Relaxed crystal structures

CuScW2O8 (C2/c), relaxed in r2SCAN:
{"group": "C2/c", "cell": {"a": 9.524, "b": 11.579, "c": 4.95, "beta": 91.01}, "sites": [["Cu", "4e", 0, 0.1606, 0.25], ["Sc", "4e", 0, 0.6629, 0.25], ["W", "8f", 0.2419, 0.0888, 0.7469], ["O", "8f", 0.1192, 0.1902, 0.6022], ["O", "8f", 0.127, 0.3195, 0.0966], ["O", "8f", 0.1436, 0.444, 0.5655], ["O", "8f", 0.1418, 0.0501, 0.0585]]}

CsW2O6 (R3m), relaxed in r2SCAN:
{"group": "R3m", "cell": {"a": 7.297, "c": 35.943}, "sites": [["Cs", "3a", 0, 0, 0], ["Cs", "3a", 0, 0, 0.122], ["Cs", "3a", 0, 0, 0.4962], ["Cs", "3a", 0, 0, 0.6236], ["W", "3a", 0, 0, 0.31], ["W", "3a", 0, 0, 0.8123], ["W", "9b", 0.1674, 0.8326, 0.3933], ["W", "9b", 0.1678, 0.8322, 0.8941], ["O", "9b", 0.1233, 0.8767, 0.342], ["O", "9b", 0.1242, 0.8758, 0.7157], ["O", "9b", 0.1246, 0.8754, 0.2158], ["O", "9b", 0.1249, 0.8751, 0.8385], ["O", "9b", 0.2095, 0.7905, 0.0696], ["O", "9b", 0.2105, 0.7895, 0.9453], ["O", "9b", 0.2119, 0.7881, 0.4431], ["O", "9b", 0.2124, 0.7876, 0.5675]]}

CsW2O6 (R3m), no spin, relaxed in r2SCAN:
{"group": "R3m", "cell": {"a": 7.279, "c": 36.046}, "sites": [["Cs", "3a", 0, 0, 0], ["Cs", "3a", 0, 0, 0.1238], ["Cs", "3a", 0, 0, 0.494], ["Cs", "3a", 0, 0, 0.6208], ["W", "3a", 0, 0, 0.3095], ["W", "3a", 0, 0, 0.8111], ["W", "9b", 0.1672, 0.8328, 0.3921], ["W", "9b", 0.1694, 0.8306, 0.8931], ["O", "9b", 0.1242, 0.8758, 0.3414], ["O", "9b", 0.1242, 0.8758, 0.715], ["O", "9b", 0.1254, 0.8746, 0.2113], ["O", "9b", 0.1243, 0.8757, 0.8376], ["O", "9b", 0.2098, 0.7902, 0.0695], ["O", "9b", 0.2125, 0.7875, 0.9423], ["O", "9b", 0.2116, 0.7884, 0.442], ["O", "9b", 0.2123, 0.7877, 0.5654]]}

Sr2CrWO6 (I4/m), relaxed in r2SCAN:
{"group": "I4/m", "cell": {"a": 5.536, "c": 7.832}, "sites": [["Sr", "4d", 0, 0.5, 0.25], ["Cr", "2a", 0, 0, 0], ["W", "2b", 0, 0, 0.5], ["O", "4e", 0, 0, 0.2512], ["O", "8h", 0.2578, 0.2446, 0]]}

Ba2ScWO6 (R-3m), relaxed in r2SCAN+U:
{"group": "R-3m", "cell": {"a": 5.835, "c": 14.032}, "sites": [["Ba", "6c", 0, 0, 0.2511], ["Sc", "3a", 0, 0, 0], ["W", "3b", 0, 0, 0.5], ["O", "18h", 0.1626, 0.8374, 0.5793]]}

KBaHfWO6 (F-43m), relaxed in r2SCAN:
{"group": "F-43m", "cell": {"a": 8.119}, "sites": [["K", "4c", 0.25, 0.25, 0.25], ["Ba", "4d", 0.75, 0.75, 0.75], ["Hf", "4b", 0.5, 0.5, 0.5], ["W", "4a", 0, 0, 0], ["O", "24f", 0.242, 0, 0]]}

K2BaHfW2O9 (P3m1), relaxed in r2SCAN:
{"group": "P3m1", "cell": {"a": 5.682, "c": 6.951}, "sites": [["Hf", "1a", 0, 0, 0], ["W", "1b", "1/3", "2/3", 0.3451], ["W", "1c", "2/3", "1/3", 0.6675], ["K", "1a", 0, 0, 0.5077], ["Ba", "1c", "2/3", "1/3", 0.1699], ["K", "1b", "1/3", "2/3", 0.8353], ["O", "3d", 0.1719, 0.8281, 0.18], ["O", "3d", 0.5006, 0.4994, 0.5039], ["O", "3d", 0.8268, 0.1732, 0.8311]]}

K3BaW4O12 (Im-3m), relaxed in r2SCAN:
{"group": "Im-3m", "cell": {"a": 7.91}, "sites": [["Ba", "2a", 0, 0, 0], ["K", "6b", 0, 0.5, 0.5], ["W", "8c", 0.25, 0.25, 0.25], ["O", "24h", 0, 0.2495, 0.2495]]}

KWO3 (Pm-3m), relaxed in r2SCAN+U:
{"group": "Pm-3m", "cell": {"a": 3.935}, "sites": [["K", "1b", 0.5, 0.5, 0.5], ["W", "1a", 0, 0, 0], ["O", "3d", 0.5, 0, 0]]}

KWO3 (P63/mmc), relaxed in r2SCAN:
{"group": "P6_3/mmc", "cell": {"a": 5.746, "c": 9.41}, "sites": [["K", "2a", 0, 0, 0], ["K", "2c", "1/3", "2/3", 0.25], ["W", "4f", "1/3", "2/3", 0.6091], ["O", "6g", 0.5, 0, 0], ["O", "6h", 0.8154, 0.6308, 0.25]]}
